Relaxed structures from a DFT study of Si(OEt)4 adsorbed on 4H-SiC(0001), with one OH on each top Si atom

They can include metastable forms and reference structures, such as a clean host or a free molecule. Learned potentials proposed many of the starting structures, and made any amorphous part.

A slab (C96H64O26Si89), relaxed in r2SCAN+rVV10 with the first 66 atoms held:
275
Lattice="14.0911 0 0 -4.026 12.7843 0 0 0 35" pbc="T T F"
H 0 0 5
H 3.02 0.581 5
H 6.039 1.162 5
H 9.059 1.743 5
H 12.078 2.324 5
H 1.007 2.905 5
H 4.026 3.486 5
H 7.046 4.067 5
H 10.065 4.649 5
H -1.006 5.23 5
H 2.013 5.811 5
H 5.033 6.392 5
H 8.052 6.973 5
H 11.072 7.554 5
H 0 8.135 5
H 3.02 8.716 5
H 6.039 9.297 5
H 9.059 9.879 5
H -2.013 10.46 5
H 1.007 11.041 5
H 4.026 11.622 5
H 7.046 12.203 5
C 0 0 6.098
C 3.019 0.581 6.098
C 6.039 1.162 6.098
C 9.059 1.743 6.098
C 12.078 2.324 6.098
C 1.006 2.906 6.098
C 4.026 3.487 6.098
C 7.045 4.068 6.098
C 10.065 4.649 6.098
C -1.006 5.23 6.098
C 2.013 5.811 6.098
C 5.032 6.392 6.098
C 8.052 6.973 6.098
C 11.072 7.554 6.098
C 0 8.136 6.098
C 3.019 8.717 6.098
C 6.039 9.298 6.098
C 9.059 9.879 6.098
C -2.013 10.46 6.098
C 1.006 11.041 6.098
C 4.026 11.622 6.098
C 7.045 12.203 6.098
Si 9.394 0 6.729
Si 12.414 0.581 6.729
Si 1.342 1.162 6.729
Si 4.362 1.743 6.729
Si 7.381 2.324 6.729
Si 10.4 2.906 6.729
Si -0.671 3.487 6.729
Si 2.349 4.068 6.729
Si 5.368 4.649 6.729
Si 8.387 5.23 6.729
Si 11.407 5.811 6.729
Si 0.336 6.392 6.729
Si 3.355 6.973 6.729
Si 6.375 7.554 6.729
Si 9.394 8.136 6.729
Si -1.677 8.717 6.729
Si 1.342 9.298 6.729
Si 4.362 9.879 6.729
Si 7.381 10.46 6.729
Si 10.4 11.041 6.729
Si -0.671 11.622 6.729
Si 2.349 12.203 6.729
C 9.395 -0.001 8.617
C 12.413 0.582 8.616
C 1.343 1.162 8.617
C 4.361 1.745 8.617
C 7.381 2.324 8.616
C 10.4 2.906 8.616
C -0.67 3.486 8.616
C 2.348 4.069 8.617
C 5.368 4.649 8.617
C 8.386 5.231 8.616
C 11.408 5.81 8.616
C 0.335 6.393 8.617
C 3.355 6.973 8.618
C 6.373 7.555 8.617
C 9.394 8.135 8.616
C -1.678 8.717 8.617
C 1.343 9.297 8.618
C 4.36 9.879 8.617
C 7.381 10.459 8.617
C 10.4 11.041 8.617
C -0.67 11.621 8.617
C 2.347 12.204 8.617
Si -0.001 0.001 9.245
Si 3.02 0.58 9.245
Si 6.038 1.163 9.244
Si 9.059 1.742 9.244
Si 12.077 2.325 9.244
Si 1.007 2.904 9.245
Si 4.024 3.488 9.246
Si 7.046 4.067 9.244
Si 10.064 4.65 9.244
Si -1.006 5.228 9.245
Si 2.011 5.812 9.247
Si 5.032 6.392 9.247
Si 8.05 6.974 9.244
Si 11.072 7.553 9.244
Si -0.001 8.137 9.247
Si 3.02 8.715 9.248
Si 6.037 9.298 9.246
Si 9.059 9.877 9.245
Si -2.013 10.46 9.247
Si 1.007 11.039 9.247
Si 4.025 11.623 9.245
Si 7.046 12.202 9.245
C -0.002 0.003 11.128
C 3.023 0.578 11.128
C 6.036 1.165 11.127
C 9.062 1.74 11.127
C 12.076 2.327 11.127
C 1.01 2.902 11.128
C 4.023 3.49 11.13
C 7.049 4.064 11.127
C 10.062 4.651 11.126
C -1.004 5.225 11.126
C 2.01 5.814 11.13
C 5.034 6.39 11.132
C 8.049 6.976 11.126
C 11.074 7.551 11.125
C -0.003 8.138 11.131
C 3.021 8.713 11.133
C 6.036 9.299 11.13
C 9.062 9.875 11.128
C -2.013 10.462 11.132
C 1.009 11.037 11.132
C 4.024 11.625 11.128
C 7.05 12.199 11.127
Si 7.713 0.586 11.76
Si 10.74 1.157 11.761
Si -0.34 1.747 11.762
Si 2.688 2.32 11.764
Si 5.7 2.91 11.762
Si 8.727 3.482 11.761
Si 11.738 4.071 11.761
Si 0.675 4.644 11.765
Si 3.684 5.235 11.767
Si 6.714 5.806 11.762
Si 9.725 6.396 11.76
Si -1.339 6.967 11.761
Si 1.671 7.557 11.77
Si 4.699 8.132 11.772
Si 7.712 8.72 11.763
Si 10.74 9.291 11.763
Si -0.338 9.881 11.774
Si 2.688 10.456 11.765
Si 5.701 11.044 11.762
Si 8.728 11.616 11.763
Si -2.352 12.207 11.762
Si 0.675 12.78 11.763
C -1.338 6.955 13.645
C 7.703 0.591 13.651
C 10.743 1.146 13.653
C -0.351 1.751 13.654
C 2.689 2.309 13.657
C 5.69 2.914 13.653
C 8.729 3.47 13.653
C 11.726 4.074 13.651
C 0.677 4.633 13.656
C 3.673 5.238 13.661
C 6.716 5.795 13.652
C 9.713 6.399 13.651
C 1.661 7.561 13.662
C 4.7 8.122 13.67
C 7.703 8.724 13.653
C 10.743 9.279 13.654
C -0.346 9.885 13.673
C 2.692 10.449 13.656
C 5.693 11.049 13.652
C 8.731 11.605 13.656
C -2.363 12.212 13.653
C 0.677 12.772 13.652
Si 14.071 0.007 14.262
Si 3.024 0.559 14.262
Si 6.018 1.169 14.261
Si 9.062 1.721 14.26
Si 12.056 2.331 14.261
Si 1.008 2.884 14.263
Si 4.006 3.492 14.262
Si 7.049 4.046 14.26
Si 10.043 4.655 14.26
Si -1.006 5.207 14.26
Si 1.989 5.819 14.277
Si 5.036 6.369 14.265
Si 8.031 6.979 14.26
Si 11.076 7.527 14.26
Si -0.025 8.134 14.282
Si 3.014 8.7 14.271
Si 6.021 9.305 14.275
Si 9.063 9.854 14.262
Si -2.035 10.466 14.262
Si 1.015 11.026 14.277
Si 4.011 11.63 14.252
Si 7.051 12.181 14.262
O 13.949 0.007 15.913
O 2.998 0.433 15.914
O 5.904 1.172 15.913
O 9.04 1.595 15.912
O 11.93 2.325 15.911
O 0.981 2.751 15.913
O 3.894 3.478 15.913
O 7.029 3.92 15.912
O 9.914 4.648 15.91
O -1.046 5.066 15.908
O 1.851 5.782 15.923
O 5.037 6.222 15.912
O 7.906 6.97 15.911
O 11.066 7.4 15.91
O -0.229 8.013 15.908
O 2.896 8.579 15.904
O 5.936 9.312 15.921
O 9.043 9.731 15.913
O -2.182 10.484 15.91
O 0.998 10.961 15.921
O 3.904 11.633 15.902
O 7.032 12.067 15.914
H 3.855 0.654 16.313
H 0.201 0.826 16.307
H 9.891 1.835 16.311
H 6.249 1.992 16.302
H 1.822 3.002 16.324
H 12.287 3.135 16.311
H 7.882 4.156 16.31
H 4.284 4.271 16.315
H -0.216 5.346 16.326
H 10.276 5.453 16.312
H 5.893 6.472 16.297
H -2.137 7.555 16.276
H 8.245 7.785 16.314
H 9.897 9.966 16.31
H 6.317 10.116 16.307
H 1.861 11.109 16.337
H -1.861 11.317 16.292
H 7.885 12.31 16.31
H 4.264 12.447 16.29
H 2.127 6.581 16.4
H 3.458 9.128 16.472
H 0.203 8.6 16.554
H 3.108 4.984 18.039
H 4.264 7.219 17.969
H -0.408 10.92 17.979
H -2.16 9.123 18.074
H 2.551 12.553 18.083
O 3.071 9.931 18.34
O 0.471 9.112 18.378
H 4.652 11.194 18.385
O 2.32 7.386 18.635
C 3.661 6.898 18.821
C -0.42 10.169 18.772
H 4.633 4.987 18.948
C 3.619 5.392 18.912
Si 1.967 8.93 18.993
C -1.804 9.604 18.984
C 3.761 11.008 18.987
C 2.896 12.245 19.072
H -2.501 10.407 19.237
H 7.492 0.287 19.506
H 4.092 7.332 19.732
H -0.05 10.637 19.691
H 2.027 12.065 19.708
H 3.081 5.066 19.803
H -1.807 8.875 19.796
H 4.076 10.686 19.983
O 1.984 9.238 20.594
H 0.387 7.948 20.951
C 1.165 8.492 21.5
H 2.479 6.795 21.65
H 0.667 9.212 22.155
C 2.01 7.53 22.305
H 2.793 8.069 22.842
H 1.392 6.999 23.032

A slab (C96H64O26Si89), relaxed in r2SCAN+rVV10 with the first 66 atoms held:
275
Lattice="14.0911 0 0 -4.026 12.7843 0 0 0 35" pbc="T T F"
H 0 0 5
H 3.02 0.581 5
H 6.039 1.162 5
H 9.059 1.743 5
H 12.078 2.324 5
H 1.007 2.905 5
H 4.026 3.486 5
H 7.046 4.067 5
H 10.065 4.649 5
H -1.006 5.23 5
H 2.013 5.811 5
H 5.033 6.392 5
H 8.052 6.973 5
H 11.072 7.554 5
H 0 8.135 5
H 3.02 8.716 5
H 6.039 9.297 5
H 9.059 9.879 5
H -2.013 10.46 5
H 1.007 11.041 5
H 4.026 11.622 5
H 7.046 12.203 5
C 0 0 6.098
C 3.019 0.581 6.098
C 6.039 1.162 6.098
C 9.059 1.743 6.098
C 12.078 2.324 6.098
C 1.006 2.906 6.098
C 4.026 3.487 6.098
C 7.045 4.068 6.098
C 10.065 4.649 6.098
C -1.006 5.23 6.098
C 2.013 5.811 6.098
C 5.032 6.392 6.098
C 8.052 6.973 6.098
C 11.072 7.554 6.098
C 0 8.136 6.098
C 3.019 8.717 6.098
C 6.039 9.298 6.098
C 9.059 9.879 6.098
C -2.013 10.46 6.098
C 1.006 11.041 6.098
C 4.026 11.622 6.098
C 7.045 12.203 6.098
Si 9.394 0 6.729
Si 12.414 0.581 6.729
Si 1.342 1.162 6.729
Si 4.362 1.743 6.729
Si 7.381 2.324 6.729
Si 10.4 2.906 6.729
Si -0.671 3.487 6.729
Si 2.349 4.068 6.729
Si 5.368 4.649 6.729
Si 8.387 5.23 6.729
Si 11.407 5.811 6.729
Si 0.336 6.392 6.729
Si 3.355 6.973 6.729
Si 6.375 7.554 6.729
Si 9.394 8.136 6.729
Si -1.677 8.717 6.729
Si 1.342 9.298 6.729
Si 4.362 9.879 6.729
Si 7.381 10.46 6.729
Si 10.4 11.041 6.729
Si -0.671 11.622 6.729
Si 2.349 12.203 6.729
C 9.395 -0.001 8.616
C 12.413 0.582 8.617
C 1.343 1.161 8.616
C 4.361 1.745 8.617
C 7.382 2.324 8.616
C 10.4 2.907 8.616
C -0.67 3.486 8.616
C 2.348 4.069 8.617
C 5.368 4.649 8.617
C 8.386 5.231 8.616
C 11.407 5.811 8.616
C 0.335 6.393 8.617
C 3.356 6.972 8.617
C 6.373 7.555 8.617
C 9.394 8.135 8.616
C -1.678 8.718 8.617
C 1.343 9.297 8.617
C 4.361 9.879 8.617
C 7.382 10.459 8.617
C 10.401 11.041 8.618
C -0.67 11.621 8.617
C 2.348 12.204 8.617
Si -0.001 0.001 9.245
Si 3.02 0.58 9.245
Si 6.038 1.163 9.244
Si 9.059 1.742 9.244
Si 12.077 2.325 9.244
Si 1.007 2.904 9.245
Si 4.024 3.488 9.246
Si 7.046 4.067 9.245
Si 10.064 4.65 9.244
Si -1.006 5.229 9.245
Si 2.012 5.812 9.246
Si 5.032 6.392 9.247
Si 8.05 6.974 9.245
Si 11.072 7.553 9.245
Si -0.001 8.137 9.247
Si 3.02 8.715 9.247
Si 6.037 9.298 9.246
Si 9.06 9.877 9.246
Si -2.013 10.46 9.248
Si 1.007 11.039 9.247
Si 4.025 11.623 9.245
Si 7.047 12.202 9.245
C -0.001 0.002 11.129
C 3.022 0.578 11.127
C 6.037 1.166 11.127
C 9.062 1.74 11.127
C 12.076 2.327 11.127
C 1.01 2.901 11.127
C 4.024 3.491 11.13
C 7.049 4.065 11.128
C 10.062 4.652 11.127
C -1.004 5.226 11.126
C 2.01 5.813 11.129
C 5.035 6.39 11.132
C 8.049 6.976 11.127
C 11.074 7.551 11.127
C -0.003 8.138 11.13
C 3.022 8.712 11.131
C 6.036 9.3 11.13
C 9.063 9.875 11.129
C -2.012 10.462 11.133
C 1.009 11.037 11.131
C 4.025 11.625 11.127
C 7.05 12.2 11.128
Si 7.713 0.585 11.761
Si 10.741 1.157 11.762
Si -0.339 1.747 11.762
Si 2.688 2.32 11.763
Si 5.7 2.91 11.762
Si 8.727 3.482 11.762
Si 11.738 4.072 11.761
Si 0.674 4.643 11.763
Si 3.685 5.235 11.767
Si 6.713 5.807 11.764
Si 9.725 6.397 11.762
Si -1.339 6.967 11.762
Si 1.671 7.555 11.767
Si 4.7 8.132 11.771
Si 7.713 8.72 11.763
Si 10.742 9.292 11.765
Si -0.337 9.88 11.775
Si 2.689 10.456 11.763
Si 5.701 11.045 11.762
Si 8.728 11.616 11.763
Si -2.351 12.207 11.764
Si 0.675 12.781 11.761
C -1.338 6.955 13.648
C 2.694 10.448 13.65
C 0.678 12.773 13.648
C 7.703 0.59 13.653
C 10.743 1.146 13.654
C -0.351 1.75 13.653
C 2.691 2.309 13.656
C 5.69 2.915 13.654
C 8.729 3.471 13.654
C 11.726 4.074 13.651
C 0.676 4.631 13.652
C 3.675 5.239 13.662
C 6.715 5.796 13.656
C 9.713 6.4 13.654
C 1.661 7.557 13.656
C 4.702 8.123 13.668
C 7.704 8.724 13.652
C 10.745 9.28 13.658
C -0.343 9.884 13.675
C 5.692 11.05 13.653
C 8.731 11.605 13.656
C -2.361 12.211 13.657
Si 14.071 0.006 14.263
Si 3.026 0.559 14.261
Si 6.018 1.169 14.26
Si 9.062 1.721 14.261
Si 12.057 2.331 14.261
Si 1.009 2.883 14.261
Si 4.006 3.493 14.263
Si 7.049 4.047 14.262
Si 10.044 4.655 14.261
Si -1.005 5.206 14.26
Si 1.989 5.816 14.274
Si 5.034 6.373 14.269
Si 8.031 6.98 14.262
Si 11.077 7.528 14.263
Si -0.02 8.131 14.283
Si 3.013 8.698 14.265
Si 6.022 9.306 14.27
Si 9.064 9.854 14.263
Si -2.031 10.465 14.27
Si 1.018 11.027 14.27
Si 4.009 11.629 14.257
Si 7.051 12.182 14.262
O 13.946 0.007 15.914
O 3.009 0.438 15.914
O 5.9 1.168 15.912
O 9.04 1.597 15.912
O 11.933 2.327 15.911
O 0.99 2.742 15.911
O 3.892 3.48 15.916
O 7.028 3.923 15.914
O 9.916 4.649 15.911
O -1.041 5.061 15.908
O 1.841 5.748 15.912
O 5.029 6.24 15.92
O 7.904 6.977 15.914
O 11.064 7.403 15.914
O -0.214 8.014 15.911
O 2.883 8.567 15.891
O 5.945 9.325 15.917
O 9.044 9.732 15.914
O -2.171 10.476 15.919
O 1.024 10.977 15.913
O 3.893 11.625 15.909
O 7.034 12.065 15.915
H 3.871 0.653 16.305
H 0.201 0.824 16.307
H 9.89 1.837 16.313
H 6.25 1.982 16.306
H 1.848 2.962 16.307
H 12.288 3.139 16.308
H 7.881 4.157 16.313
H 4.259 4.287 16.312
H -0.205 5.337 16.318
H 10.281 5.454 16.313
H 5.886 6.488 16.304
H -2.146 7.58 16.288
H 8.254 7.79 16.312
H 9.9 9.963 16.31
H 6.324 10.137 16.289
H 1.891 11.181 16.3
H -1.833 11.298 16.308
H 7.887 12.307 16.308
H 4.234 12.442 16.305
H 2.135 6.505 16.447
H 0.289 8.552 16.547
H 3.474 9.056 16.485
H 0.029 10.904 17.999
H 2.136 4.443 18.091
H 4.08 6.031 18.202
H 5.765 8.448 18.29
H -1.882 9.328 18.293
O 2.304 7.034 18.436
O 0.743 9.017 18.357
O 3.35 9.564 18.377
H 4.933 10.819 18.385
C 0.02 10.175 18.81
C 3.253 6.074 18.917
Si 2.193 8.575 18.944
C 2.573 4.731 19.048
C 4.529 10.039 19.035
C 5.543 8.936 19.24
C -1.393 9.77 19.162
H 3.296 3.969 19.346
H -1.969 10.645 19.47
H 6.471 9.35 19.64
H 0.53 10.613 19.675
H 1.777 4.77 19.794
H 3.654 6.398 19.884
H 5.173 8.193 19.95
H -1.403 9.044 19.978
H 4.246 10.494 19.989
O 2.28 8.679 20.569
H 0.652 7.407 20.834
C 1.423 7.918 21.424
H 2.029 7.147 21.911
H 0.161 9.576 21.973
C 0.79 8.825 22.454
H 1.559 9.339 23.03
H 0.17 8.246 23.14

A slab (C96H64O26Si89), relaxed in r2SCAN+rVV10 with the first 66 atoms held:
275
Lattice="14.0911 0 0 -4.026 12.7843 0 0 0 35" pbc="T T F"
H 0 0 5
H 3.02 0.581 5
H 6.039 1.162 5
H 9.059 1.743 5
H 12.078 2.324 5
H 1.007 2.905 5
H 4.026 3.486 5
H 7.046 4.067 5
H 10.065 4.649 5
H -1.006 5.23 5
H 2.013 5.811 5
H 5.033 6.392 5
H 8.052 6.973 5
H 11.072 7.554 5
H 0 8.135 5
H 3.02 8.716 5
H 6.039 9.297 5
H 9.059 9.879 5
H -2.013 10.46 5
H 1.007 11.041 5
H 4.026 11.622 5
H 7.046 12.203 5
C 0 0 6.098
C 3.019 0.581 6.098
C 6.039 1.162 6.098
C 9.059 1.743 6.098
C 12.078 2.324 6.098
C 1.006 2.906 6.098
C 4.026 3.487 6.098
C 7.045 4.068 6.098
C 10.065 4.649 6.098
C -1.006 5.23 6.098
C 2.013 5.811 6.098
C 5.032 6.392 6.098
C 8.052 6.973 6.098
C 11.072 7.554 6.098
C 0 8.136 6.098
C 3.019 8.717 6.098
C 6.039 9.298 6.098
C 9.059 9.879 6.098
C -2.013 10.46 6.098
C 1.006 11.041 6.098
C 4.026 11.622 6.098
C 7.045 12.203 6.098
Si 9.394 0 6.729
Si 12.414 0.581 6.729
Si 1.342 1.162 6.729
Si 4.362 1.743 6.729
Si 7.381 2.324 6.729
Si 10.4 2.906 6.729
Si -0.671 3.487 6.729
Si 2.349 4.068 6.729
Si 5.368 4.649 6.729
Si 8.387 5.23 6.729
Si 11.407 5.811 6.729
Si 0.336 6.392 6.729
Si 3.355 6.973 6.729
Si 6.375 7.554 6.729
Si 9.394 8.136 6.729
Si -1.677 8.717 6.729
Si 1.342 9.298 6.729
Si 4.362 9.879 6.729
Si 7.381 10.46 6.729
Si 10.4 11.041 6.729
Si -0.671 11.622 6.729
Si 2.349 12.203 6.729
C 9.395 -0.001 8.617
C 12.413 0.582 8.617
C 1.343 1.161 8.616
C 4.361 1.744 8.616
C 7.381 2.325 8.618
C 10.4 2.906 8.616
C -0.671 3.486 8.616
C 2.348 4.068 8.616
C 5.369 4.649 8.618
C 8.387 5.231 8.617
C 11.407 5.81 8.616
C 0.335 6.393 8.616
C 3.356 6.972 8.618
C 6.374 7.555 8.617
C 9.394 8.134 8.617
C -1.678 8.717 8.616
C 1.344 9.297 8.617
C 4.361 9.879 8.617
C 7.381 10.459 8.617
C 10.4 11.042 8.616
C -0.67 11.621 8.616
C 2.348 12.204 8.617
Si -0.001 0.001 9.245
Si 3.02 0.58 9.245
Si 6.038 1.163 9.245
Si 9.059 1.742 9.245
Si 12.077 2.325 9.245
Si 1.007 2.904 9.245
Si 4.025 3.487 9.244
Si 7.046 4.068 9.247
Si 10.064 4.649 9.245
Si -1.006 5.229 9.244
Si 2.012 5.812 9.245
Si 5.034 6.392 9.248
Si 8.05 6.973 9.246
Si 11.072 7.553 9.244
Si 0 8.136 9.246
Si 3.021 8.714 9.248
Si 6.037 9.298 9.248
Si 9.059 9.878 9.245
Si -2.014 10.461 9.245
Si 1.008 11.04 9.245
Si 4.025 11.623 9.246
Si 7.046 12.202 9.245
C -0.002 0.003 11.128
C 3.023 0.577 11.127
C 6.037 1.165 11.128
C 9.062 1.74 11.129
C 12.076 2.327 11.128
C 1.009 2.902 11.127
C 4.024 3.488 11.126
C 7.048 4.066 11.132
C 10.063 4.65 11.127
C -1.004 5.226 11.127
C 2.011 5.813 11.127
C 5.036 6.39 11.133
C 8.049 6.975 11.13
C 11.075 7.551 11.126
C -0.001 8.137 11.129
C 3.023 8.712 11.133
C 6.035 9.299 11.132
C 9.062 9.876 11.127
C -2.015 10.462 11.128
C 1.01 11.038 11.128
C 4.024 11.625 11.129
C 7.049 12.2 11.129
Si 7.713 0.585 11.762
Si 10.74 1.157 11.763
Si -0.339 1.747 11.762
Si 2.688 2.319 11.762
Si 5.7 2.909 11.764
Si 8.727 3.482 11.765
Si 11.739 4.072 11.762
Si 0.674 4.644 11.762
Si 3.687 5.231 11.762
Si 6.711 5.808 11.773
Si 9.727 6.395 11.76
Si -1.338 6.968 11.761
Si 1.675 7.555 11.768
Si 4.7 8.13 11.777
Si 7.714 8.721 11.762
Si 10.741 9.292 11.761
Si -0.338 9.882 11.763
Si 2.688 10.454 11.764
Si 5.7 11.044 11.765
Si 8.727 11.617 11.762
Si -2.352 12.207 11.762
Si 0.675 12.78 11.762
C 3.679 5.232 13.645
C 9.719 6.398 13.647
C 7.706 8.725 13.648
C 7.702 0.59 13.654
C 10.742 1.146 13.656
C -0.35 1.751 13.655
C 2.689 2.308 13.653
C 5.69 2.912 13.655
C 8.729 3.471 13.658
C 11.728 4.075 13.655
C 0.676 4.633 13.652
C 6.713 5.798 13.672
C -1.336 6.956 13.652
C 1.666 7.556 13.659
C 4.701 8.123 13.677
C 10.744 9.281 13.653
C -0.348 9.885 13.655
C 2.689 10.447 13.654
C 5.69 11.049 13.658
C 8.73 11.606 13.655
C -2.363 12.21 13.654
C 0.676 12.77 13.653
Si 14.071 0.006 14.262
Si 3.022 0.559 14.262
Si 6.018 1.168 14.263
Si 9.061 1.721 14.263
Si 12.057 2.331 14.263
Si 1.009 2.884 14.262
Si 4.005 3.49 14.263
Si 7.047 4.046 14.27
Si 10.044 4.656 14.262
Si -1.002 5.208 14.261
Si 2 5.809 14.264
Si 5.026 6.37 14.281
Si 8.037 6.981 14.261
Si 11.076 7.53 14.258
Si -0.019 8.137 14.262
Si 3.015 8.701 14.284
Si 6.025 9.303 14.271
Si 9.063 9.855 14.259
Si -2.033 10.464 14.262
Si 1.008 11.021 14.262
Si 4.004 11.628 14.258
Si 7.049 12.181 14.263
O 13.943 0.001 15.913
O 2.994 0.436 15.912
O 5.9 1.159 15.915
O 9.04 1.593 15.915
O 11.931 2.324 15.913
O 0.984 2.753 15.912
O 3.888 3.467 15.912
O 7.023 3.905 15.918
O 9.921 4.652 15.914
O -1.024 5.09 15.913
O 1.871 5.728 15.905
O 4.872 6.186 15.906
O 7.972 6.994 15.905
O 11.053 7.411 15.91
O -0.178 8.139 15.911
O 2.884 8.597 15.909
O 5.956 9.313 15.918
O 9.05 9.739 15.913
O -2.165 10.463 15.912
O 0.97 10.916 15.914
O 3.875 11.631 15.911
O 7.035 12.062 15.917
H 3.839 0.682 16.319
H 0.216 0.806 16.314
H 9.891 1.829 16.315
H 6.241 1.976 16.313
H 1.832 3.006 16.312
H 12.29 3.13 16.317
H 7.872 4.145 16.323
H 4.248 4.273 16.319
H -0.173 5.327 16.313
H 10.271 5.465 16.312
H -2.185 7.655 16.304
H 8.374 7.797 16.274
H 0.22 8.93 16.309
H 9.904 9.986 16.303
H 6.348 10.12 16.289
H 1.819 11.157 16.317
H -1.801 11.268 16.314
H 7.888 12.309 16.309
H 4.211 12.455 16.3
H 2.492 6.268 16.422
H 3.501 9.04 16.515
H 5.465 6.602 16.553
H 1.221 7.537 17.911
H 7.94 5.93 18.116
H 7.18 8.318 18.054
H 5.136 10.881 18.075
H 1.094 5.035 18.221
O 3.938 9.252 18.388
H 2.784 11.649 18.433
O 3.044 6.768 18.47
O 5.599 7.075 18.488
C 1.659 7.031 18.774
C 6.875 7.634 18.85
C 4.524 10.466 18.88
C 7.872 6.515 19.032
Si 4.21 7.766 18.996
C 0.948 5.728 19.051
H -0.123 5.906 19.17
H 8.86 6.925 19.253
C 3.436 11.433 19.28
H 1.59 7.702 19.638
H 3.874 12.373 19.621
H 5.171 10.246 19.734
H 6.776 8.217 19.774
H 7.576 5.859 19.852
H 1.324 5.256 19.96
H 2.833 11.017 20.089
O 4.236 7.97 20.614
H 3.715 5.273 20.766
H 5.721 6.669 21.242
C 4.727 7.011 21.55
C 3.794 5.829 21.702
H 2.796 6.164 21.991
H 4.168 5.152 22.472
H 4.837 7.54 22.5
